Relaxed surfaces of Dy9S8F11 (P63/mmc)

Miller indices refer to the conventional cell with roughly a = 3.9 Å, c = 66.5 Å. A slab's termination, or an adsorbate's site, needn't be the most stable one. Unless it was free, the lattice is the bulk crystal's, which may come from another functional.

A (0001) slab (18 Dy, 22 F and 16 S atoms), relaxed in r2SCAN+rVV10:
56
Lattice="3.8914 0 0 -1.9457 3.37 0 0 0 81.2427" pbc="T T F"
F 1.946 1.123 7.663
F 0 0 8.599
Dy 0 2.247 8.734
S 1.946 1.123 10.657
Dy 0 0 12.546
F 0 2.247 12.54
S 1.946 1.123 14.432
F 0 0 16.317
Dy 0 2.247 16.317
S 1.946 1.123 18.201
Dy 0 0 20.086
F 0 2.247 20.086
S 1.946 1.123 21.97
F 0 0 23.855
Dy 0 2.247 23.855
S 1.946 1.123 25.739
Dy 0 0 27.623
F 0 2.247 27.623
S 1.946 1.123 29.508
F 0 0 31.392
Dy 0 2.247 31.392
S 1.946 1.123 33.277
Dy 0 0 35.162
F 0 2.247 35.167
S 1.946 1.123 37.047
Dy 0 2.247 38.953
F 0 0 39.111
F 1.946 1.123 40.038
F 0 2.247 41.205
F 0 0 42.131
Dy 1.946 1.123 42.29
S 0 2.247 44.196
Dy 0 0 46.081
F 1.946 1.123 46.076
S 0 2.247 47.966
F 0 0 49.85
Dy 1.946 1.123 49.85
S 0 2.247 51.735
Dy 0 0 53.619
F 1.946 1.123 53.619
S 0 2.247 55.504
F 0 0 57.388
Dy 1.946 1.123 57.388
S 0 2.247 59.272
Dy 0 0 61.157
F 1.946 1.123 61.157
S 0 2.247 63.041
F 0 0 64.926
Dy 1.946 1.123 64.926
S 0 2.247 66.811
Dy 0 0 68.696
F 1.946 1.123 68.703
S 0 2.247 70.585
Dy 1.946 1.123 72.508
F 0 0 72.644
F 0 2.247 73.579
